Relaxed surfaces of Co3Si3Ge4 (Im-3m)

Miller indices refer to the conventional cell with roughly a = 8.1 Å. A slab's termination, or an adsorbate's site, needn't be the most stable one. Unless it was free, the lattice is the bulk crystal's, which may come from another functional.

A (211) slab (24 Co, 32 Ge and 24 Si atoms), relaxed in r2SCAN:
80
Lattice="7.0722 0 0 0 11.5488 0 0 0 27.3554" pbc="T T F"
Si 1.164 2.839 7.235
Ge 2.281 11.478 7.23
Ge 0.754 5.745 7.828
Si 3.498 4.169 8.028
Si 3.441 7.335 8.013
Ge 5.45 1.827 8.09
Co 5.08 5.768 8.181
Ge 5.394 9.746 8.152
Co 3.054 1.96 8.293
Co 3.077 9.561 8.369
Ge 6.272 3.952 9.144
Ge 6.312 7.607 9.076
Ge 3.923 0.017 9.247
Co 1.614 3.691 9.322
Co 1.625 7.809 9.287
Si 1.047 10.095 9.328
Co 6.303 0.007 9.362
Si 1.127 1.372 9.484
Ge 2.203 5.759 10.263
Si 3.535 2.848 10.379
Si 3.573 8.679 10.379
Ge 4.645 5.785 10.45
Si 5.886 1.466 11.134
Si 5.899 10.081 11.138
Co 0.676 0.002 11.359
Ge 0.738 7.664 11.439
Co 5.415 3.764 11.529
Ge 0.729 3.858 11.486
Co 5.433 7.78 11.513
Ge 3.09 11.538 11.492
Co 4 2.013 12.527
Ge 6.305 5.777 12.547
Co 4.013 9.528 12.512
Ge 1.569 1.895 12.595
Ge 1.565 9.642 12.55
Co 1.632 5.771 12.696
Si 3.523 4.325 12.837
Si 3.523 7.228 12.83
Ge 0.021 0.002 13.691
Si 5.889 2.876 13.688
Si 5.898 8.673 13.667
Ge 4.694 11.546 13.665
Si 1.192 4.321 14.525
Si 1.192 7.223 14.518
Co 3.083 5.778 14.66
Ge 3.15 1.907 14.805
Co 0.702 2.02 14.844
Ge 5.482 5.772 14.808
Co 0.715 9.536 14.828
Ge 3.146 9.653 14.76
Co 6.354 3.769 15.842
Co 6.372 7.785 15.826
Ge 1.625 0.011 15.864
Ge 3.977 3.884 15.916
Ge 3.985 7.691 15.87
Co 4.038 11.547 15.997
Si 5.888 1.468 16.218
Si 5.901 10.083 16.221
Ge 0.07 5.764 16.905
Si 1.142 2.87 16.977
Si 1.18 8.7 16.976
Ge 2.512 5.79 17.093
Si 3.588 10.176 17.872
Si 3.668 1.454 18.028
Co 3.101 7.857 18.034
Co 5.484 11.542 17.993
Co 3.09 3.74 18.069
Ge 0.792 11.532 18.108
Ge 5.515 7.596 18.211
Ge 5.475 3.942 18.28
Co 1.638 1.988 18.987
Co 1.661 9.589 19.063
Ge 6.393 1.803 19.204
Co 6.707 5.781 19.174
Si 1.274 4.213 19.343
Si 1.217 7.379 19.327
Ge 6.337 9.722 19.265
Ge 3.961 5.804 19.527
Ge 2.434 0.071 20.125
Si 3.551 8.71 20.12

A (211) slab (24 Co, 32 Ge and 24 Si atoms), relaxed in r2SCAN with the first 28 atoms held:
80
Lattice="7.0722 0 0 0 11.5488 0 0 0 26.5219" pbc="T T F"
Si 5.893 1.444 11.177
Si 5.893 10.105 11.177
Co 0.712 0 11.35
Ge 0.78 3.865 11.446
Ge 0.78 7.684 11.446
Ge 3.137 0 11.472
Co 5.427 3.759 11.507
Co 5.427 7.79 11.507
Co 4.003 2.015 12.514
Ge 6.292 5.774 12.549
Co 4.003 9.533 12.514
Ge 1.578 1.91 12.575
Ge 1.578 9.639 12.575
Co 1.646 5.774 12.671
Si 3.536 4.331 12.844
Si 3.536 7.218 12.844
Ge 0.018 0 13.678
Ge 4.696 0 13.678
Si 5.893 2.887 13.678
Si 5.893 8.662 13.678
Si 1.179 4.331 14.511
Si 1.179 7.218 14.511
Co 3.069 5.774 14.684
Ge 3.137 1.91 14.78
Co 0.712 2.015 14.841
Ge 5.494 5.774 14.806
Co 0.712 9.533 14.841
Ge 3.137 9.639 14.78
Ge 6.717 0 6.831
Si 1.441 3.19 7.08
Si 1.441 8.359 7.08
Ge 2.174 0 7.272
Ge 0.655 5.774 7.737
Ge 5.401 1.821 7.878
Ge 5.401 9.727 7.878
Si 3.577 4.172 8.039
Si 3.577 7.377 8.039
Co 5.162 5.774 8.194
Co 3.069 1.951 8.293
Co 3.069 9.598 8.293
Ge 6.317 3.843 9.072
Ge 6.317 7.706 9.072
Ge 4.03 0 9.245
Co 1.646 3.722 9.307
Co 1.646 7.827 9.307
Co 6.369 0 9.381
Si 1.139 1.422 9.451
Si 1.139 10.127 9.451
Ge 2.234 5.774 10.264
Si 3.538 2.875 10.366
Ge 4.685 5.774 10.448
Si 3.538 8.674 10.366
Co 6.356 3.76 15.835
Co 6.356 7.789 15.835
Co 4.023 0 15.928
Ge 3.993 3.87 15.945
Ge 3.993 7.678 15.945
Ge 1.599 0 15.995
Si 5.92 1.438 16.219
Si 5.92 10.111 16.219
Si 1.104 2.821 16.964
Ge 7.062 5.774 16.965
Si 1.104 8.728 16.964
Ge 2.461 5.774 17.05
Co 5.281 0 17.946
Si 3.581 1.475 18.095
Co 3.067 3.757 18.083
Co 3.067 7.792 18.083
Si 3.581 10.074 18.095
Ge 5.469 3.87 18.332
Ge 5.469 7.679 18.332
Ge 6.503 1.62 18.917
Ge 6.503 9.929 18.917
Co 1.618 2.126 18.998
Co 1.618 9.423 18.998
Co 6.648 5.774 19.217
Si 1.237 4.291 19.379
Ge 3.875 5.774 19.396
Si 1.237 7.258 19.379
Ge 1.769 0 19.465

A (111) slab (30 Co, 40 Ge and 30 Si atoms), relaxed in r2SCAN:
100
Lattice="11.5488 0 0 5.7744 10.0015 0 0 0 25.7703" pbc="T T F"
Ge 0 0 6.893
Ge 11.549 4.564 7.815
Ge 9.727 7.719 7.815
Ge 13.37 7.719 7.815
Co 2.2 1.27 7.953
Co 9.348 1.27 7.953
Co 5.774 7.461 7.953
Si 4.337 0.656 8.313
Si 7.212 0.656 8.313
Si 2.736 3.428 8.313
Si 8.812 3.428 8.313
Si 4.174 5.918 8.313
Si 7.375 5.918 8.313
Ge 11.549 2.134 8.405
Ge 7.623 8.934 8.405
Ge 15.475 8.934 8.405
Co 9.588 5.536 8.697
Co 13.51 5.536 8.697
Co 11.549 8.932 8.697
Ge 5.774 3.334 8.873
Ge 11.549 6.668 9.387
Co 5.774 0.96 10.118
Co 3.719 4.521 10.118
Co 7.83 4.521 10.118
Ge 1.924 1.111 10.236
Ge 9.624 1.111 10.236
Ge 5.774 7.779 10.236
Si 10.136 4.172 10.511
Si 12.962 4.172 10.511
Si 8.681 6.692 10.511
Si 14.416 6.692 10.511
Si 10.094 9.139 10.511
Si 13.003 9.139 10.511
Ge 3.952 2.282 10.865
Ge 7.597 2.282 10.865
Ge 5.774 5.438 10.865
Co 11.549 2.321 10.998
Co 7.784 8.841 10.998
Co 15.313 8.841 10.998
Ge 0 0 11.677
Ge 11.549 6.668 11.773
Co 11.549 4.335 12.399
Co 9.529 7.834 12.399
Co 13.569 7.834 12.399
Ge 5.774 1.134 12.493
Ge 3.869 4.434 12.493
Ge 7.679 4.434 12.493
Si 2.905 0 12.885
Si 8.644 0 12.885
Si 1.453 2.516 12.885
Si 10.096 2.516 12.885
Si 4.322 7.485 12.885
Si 7.227 7.485 12.885
Ge 9.644 5.568 13.277
Ge 13.454 5.568 13.277
Ge 11.549 8.867 13.277
Co 3.755 2.168 13.371
Co 7.794 2.168 13.371
Co 5.774 5.666 13.371
Ge 5.774 3.334 13.997
Ge 0 0 14.093
Co 2.01 1.161 14.772
Co 9.539 1.161 14.772
Co 5.774 7.681 14.772
Ge 11.549 4.563 14.905
Ge 9.726 7.72 14.905
Ge 13.371 7.72 14.905
Si 4.32 0.862 15.26
Si 7.229 0.862 15.26
Si 2.907 3.31 15.26
Si 8.642 3.31 15.26
Si 4.361 5.829 15.26
Si 7.187 5.829 15.26
Ge 11.549 2.222 15.534
Ge 7.699 8.89 15.534
Ge 15.399 8.89 15.534
Co 9.493 5.481 15.652
Co 13.604 5.481 15.652
Co 11.549 9.041 15.652
Ge 5.774 3.334 16.384
Ge 11.549 6.668 16.897
Co 5.774 1.07 17.073
Co 3.814 4.466 17.073
Co 7.735 4.466 17.073
Ge 1.848 1.067 17.365
Ge 9.7 1.067 17.365
Ge 5.774 7.867 17.365
Si 9.948 4.084 17.458
Si 13.149 4.084 17.458
Si 8.511 6.574 17.458
Si 14.587 6.574 17.458
Si 10.111 9.346 17.458
Si 12.986 9.346 17.458
Co 11.549 2.541 17.817
Co 7.975 8.731 17.817
Co 15.123 8.731 17.817
Ge 3.953 2.282 17.956
Ge 7.596 2.282 17.956
Ge 5.774 5.437 17.956
Ge 0 0 18.877

A (100) slab (18 Co, 24 Ge and 18 Si atoms), relaxed in r2SCAN:
60
Lattice="8.1662 0 0 0 8.1662 0 0 0 26.2693" pbc="T T F"
Si 0 4.083 7.108
Ge 2.259 2.287 7.656
Ge 5.907 2.287 7.656
Ge 2.259 5.879 7.656
Ge 5.907 5.879 7.656
Co 0 0 7.891
Si 2.067 0 8.946
Si 6.099 0 8.946
Si 0 2.036 9.026
Si 0 6.131 9.026
Co 4.083 1.216 9.144
Co 1.218 4.083 9.149
Co 6.949 4.083 9.149
Co 4.083 6.95 9.144
Co 0 0 10.268
Ge 2.769 2.768 10.313
Ge 5.398 2.768 10.313
Ge 2.769 5.398 10.313
Ge 5.398 5.398 10.313
Si 4.083 0 11.125
Si 0 4.083 11.132
Ge 1.358 1.353 11.761
Ge 6.808 1.353 11.761
Ge 1.358 6.813 11.761
Ge 6.808 6.813 11.761
Co 4.083 4.083 11.921
Co 2.846 0 13.135
Co 5.32 0 13.135
Si 4.083 2.039 13.135
Co 0 2.842 13.135
Si 2.034 4.083 13.135
Si 6.132 4.083 13.135
Co 0 5.325 13.135
Si 4.083 6.127 13.135
Co 4.083 4.083 14.349
Ge 1.358 1.353 14.508
Ge 6.808 1.353 14.508
Ge 1.358 6.813 14.508
Ge 6.808 6.813 14.508
Si 4.083 0 15.145
Si 0 4.083 15.138
Co 0 0 16.002
Ge 2.769 2.768 15.956
Ge 5.398 2.768 15.956
Ge 2.769 5.398 15.956
Ge 5.398 5.398 15.956
Co 4.083 1.216 17.126
Co 1.218 4.083 17.12
Co 6.949 4.083 17.12
Co 4.083 6.95 17.126
Si 0 2.036 17.243
Si 0 6.131 17.243
Si 2.067 0 17.324
Si 6.099 0 17.324
Co 0 0 18.378
Ge 2.259 2.287 18.613
Ge 5.907 2.287 18.613
Ge 2.259 5.879 18.613
Ge 5.907 5.879 18.613
Si 0 4.083 19.161

A (110) slab (12 Co, 16 Ge and 12 Si atoms), relaxed in r2SCAN with the first 16 atoms held:
40
Lattice="7.0722 0 0 -2.3574 6.6677 0 0 0 24.1252" pbc="T T F"
Si 3.536 0 9.897
Si -1.179 3.334 9.897
Co 4.003 2.17 10.769
Co 0.712 4.497 10.769
Ge 1.578 2.231 10.875
Ge 3.137 4.436 10.875
Si 5.893 0.833 11.341
Si -1.179 5.834 11.341
Co 0.712 1.007 12.784
Ge 3.137 1.129 12.784
Ge 0.018 3.334 12.784
Ge 4.696 3.334 12.784
Ge 1.578 5.539 12.784
Co 4.003 5.661 12.784
Si 5.893 0.833 14.228
Si -1.179 5.834 14.228
Ge 2.209 0.054 6.922
Ge -0.685 2.101 6.922
Ge 5.4 4.567 6.922
Ge 2.506 6.613 6.922
Co 1.668 2.359 7.275
Co 3.047 4.309 7.275
Si 3.625 2.437 8.433
Si 1.09 4.23 8.433
Ge 0.76 1.075 8.948
Ge 3.955 5.593 8.948
Co 5.446 1.15 9.063
Co -0.731 5.518 9.063
Co 4.03 2.151 14.735
Co 0.685 4.517 14.735
Ge 1.581 2.236 14.754
Ge 3.134 4.432 14.754
Si 3.536 0 15.809
Si -1.179 3.334 15.809
Co 5.499 1.113 16.434
Co -0.784 5.555 16.434
Ge 0.758 1.073 16.834
Ge 3.956 5.595 16.834
Si 3.655 2.416 16.972
Si 1.059 4.252 16.972

A (332) slab (36 Co, 48 Ge and 36 Si atoms), relaxed in r2SCAN with the first 47 atoms held:
120
Lattice="11.5488 0 0 0 13.5422 0 0 0 24.6204" pbc="T T F"
Ge 3.865 3.703 10.506
Ge 7.684 3.703 10.506
Ge 0 8.211 10.519
Ge 0 12.737 10.492
Si 4.331 0.616 10.646
Si 7.218 0.616 10.646
Co 0 3.809 10.556
Co 2.015 9.477 10.999
Co 9.533 9.477 10.999
Si 2.887 11.695 11.081
Si 8.662 11.695 11.081
Co 2.015 0.372 11.163
Co 9.533 0.372 11.163
Si 4.331 9.233 11.517
Si 7.218 9.233 11.517
Ge 0 1.638 11.644
Co 0 6.04 11.607
Ge 3.865 6.146 11.657
Ge 7.684 6.146 11.657
Ge 0 10.654 11.671
Ge 5.774 2.889 12.233
Ge 1.91 7.396 12.247
Ge 9.639 7.396 12.247
Co 5.774 7.503 12.297
Ge 5.774 11.904 12.26
Si 1.444 4.309 12.387
Si 10.105 4.309 12.387
Co 3.759 13.17 12.74
Co 7.79 13.17 12.74
Si 2.887 1.847 12.823
Si 8.662 1.847 12.823
Co 3.759 4.065 12.905
Co 7.79 4.065 12.905
Co 5.774 9.733 13.348
Si 1.444 12.927 13.258
Si 10.105 12.927 13.258
Ge 5.774 0.805 13.412
Ge 5.774 5.332 13.385
Ge 1.91 9.839 13.398
Ge 9.639 9.839 13.398
Ge 0 2.055 14.001
Ge 0 6.582 13.974
Ge 3.865 11.09 13.988
Ge 7.684 11.09 13.988
Co 0 11.196 14.038
Si 4.331 8.002 14.128
Si 7.218 8.002 14.128
Ge 0 0.997 6.88
Ge 0 5.611 7.005
Co 2.178 2.248 7.715
Co 9.371 2.248 7.715
Si 2.744 4.472 7.747
Si 8.805 4.472 7.747
Co 1.888 6.553 7.919
Co 9.66 6.553 7.919
Ge 0 3.311 8.033
Ge 0 7.984 8
Si 4.302 1.679 8.203
Si 7.247 1.679 8.203
Co 0 11.969 8.345
Ge 3.942 12.243 8.26
Ge 7.607 12.243 8.26
Ge 1.814 13.536 8.497
Ge 9.735 13.536 8.497
Ge 5.774 4.508 8.661
Ge 5.774 9.157 8.774
Co 5.774 0.068 8.879
Si 1.558 10.444 8.96
Si 9.99 10.444 8.96
Si 2.942 8.086 9.205
Si 8.607 8.086 9.205
Co 3.725 5.779 9.346
Co 7.824 5.779 9.346
Co 3.801 10.239 9.472
Co 7.748 10.239 9.472
Si 1.388 5.571 9.8
Si 10.161 5.571 9.8
Co 5.774 2.329 9.894
Ge 5.774 6.902 9.862
Ge 5.774 11.481 9.933
Ge 1.867 2.444 9.971
Ge 9.682 2.444 9.971
Co 1.995 3.321 14.449
Co 9.554 3.321 14.449
Si 2.899 5.487 14.573
Si 8.65 5.487 14.573
Co 2.059 7.721 14.577
Co 9.489 7.721 14.577
Si 4.267 3.011 14.982
Si 7.282 3.011 14.982
Co 0 13.476 15.043
Ge 0 4.476 15.054
Ge 3.861 13.517 15.405
Ge 7.688 13.517 15.405
Ge 0 9.063 15.462
Co 5.774 1.356 15.599
Ge 5.774 5.707 15.725
Si 1.391 11.828 15.784
Si 10.158 11.828 15.784
Ge 1.763 1.332 15.936
Ge 9.785 1.332 15.936
Ge 5.774 10.468 15.981
Co 3.802 6.931 16.165
Co 7.747 6.931 16.165
Si 3.012 9.08 16.212
Si 8.537 9.08 16.212
Co 3.511 11.277 16.243
Co 8.037 11.277 16.243
Si 1.575 6.732 16.599
Si 9.974 6.732 16.599
Co 5.774 3.559 16.665
Ge 5.774 8.066 16.797
Ge 1.628 3.592 17.038
Ge 9.92 3.592 17.038
Ge 3.861 4.762 17.233
Ge 7.688 4.762 17.233
Co 0 5.316 17.199
Ge 5.774 12.998 17.313
Si 4.55 1.803 17.606
Si 6.999 1.803 17.606

A (321) slab (30 Co, 40 Ge and 30 Si atoms), relaxed in r2SCAN:
100
Lattice="7.0722 0 0 -2.3574 17.6411 0 0 0 24.2736" pbc="T T F"
Ge 0.656 1.502 7
Si 3.859 8.017 7.137
Ge -0.782 14.004 7.102
Co 1.71 13.933 7.308
Co 5.437 1.672 7.38
Si 5.854 3.911 7.396
Ge 2.05 11.545 7.407
Ge 3.163 5.515 7.539
Ge 3.892 17.127 7.55
Co 0.447 5.444 7.828
Si 5.946 7.026 7.906
Si 0.972 15.89 7.909
Co -0.855 17.202 7.971
Si 3.374 0.966 8.113
Ge 4.468 11.187 8.062
Ge 0.731 9.463 8.175
Ge 1.59 3.434 8.386
Si 3.63 14.161 8.355
Co 3.982 3.267 8.526
Co 5.457 9.139 8.638
Ge 1.632 7.195 9.005
Ge 0.75 13.026 9.198
Co 4.021 7.246 9.337
Co -1.619 13.043 9.321
Si 5.929 2.149 9.44
Si -1.234 15.439 9.396
Si 1.145 0.667 9.917
Ge 4.602 5.053 9.944
Si 3.511 9.432 9.912
Ge -0.685 10.883 9.922
Ge 3.066 16.799 9.898
Co 0.629 16.857 9.927
Ge -0.004 5.034 10.047
Co 1.688 10.944 9.981
Si 5.918 7.847 10.509
Si 3.548 12.278 10.453
Co 4.024 14.598 10.616
Ge 3.079 2.992 10.67
Ge 1.579 14.749 10.716
Co 0.693 2.839 10.759
Ge 3.91 0.836 11.41
Co 6.333 0.925 11.365
Ge 3.103 6.702 11.401
Co 0.717 6.816 11.467
Si 1.212 9.122 11.485
Si -1.154 13.544 11.585
Co 3.062 10.535 11.977
Si 5.872 3.151 12.149
Ge 1.603 4.642 12.142
Ge 5.47 10.479 12.132
Si 1.2 11.97 12.124
Ge 4.679 16.384 12.078
Ge 0.036 16.378 12.195
Co 4.01 4.586 12.297
Si 1.154 1.577 12.689
Si 5.86 5.999 12.788
Co -0.717 8.305 12.807
Ge 3.969 8.419 12.872
Co 0.739 14.195 12.909
Ge 3.163 14.284 12.864
Co -0.693 12.281 13.515
Ge 5.493 0.372 13.558
Ge 3.994 12.129 13.604
Co 3.048 0.523 13.658
Si 3.524 2.843 13.821
Si 1.154 7.274 13.764
Ge 0.004 10.087 14.227
Co 5.384 4.177 14.293
Ge 2.47 10.068 14.33
Co 4.085 15.905 14.347
Ge 0.685 4.238 14.352
Si 3.561 5.689 14.362
Si -1.145 14.454 14.357
Ge 1.649 15.963 14.376
Si 1.143 12.972 14.834
Co 3.051 7.875 14.936
Si -1.123 17.323 14.878
Co 1.619 2.078 14.952
Ge 6.322 2.095 15.076
Ge 5.441 7.926 15.269
Co 1.615 5.982 15.636
Co 3.09 11.854 15.748
Si 3.442 0.96 15.919
Ge 5.482 11.686 15.887
Ge -0.731 5.658 16.099
Ge 2.604 3.934 16.211
Si 3.698 14.155 16.161
Co -1.502 15.56 16.302
Si 1.127 8.095 16.368
Co -0.447 9.677 16.446
Si 3.743 16.872 16.365
Ge 3.909 9.606 16.735
Ge 0.823 15.635 16.724
Ge 5.022 3.576 16.866
Si 1.218 11.21 16.877
Co 1.636 13.449 16.894
Co 5.362 1.188 16.966
Si 3.214 7.104 17.137
Ge 0.782 1.116 17.172
Ge -0.656 13.619 17.273
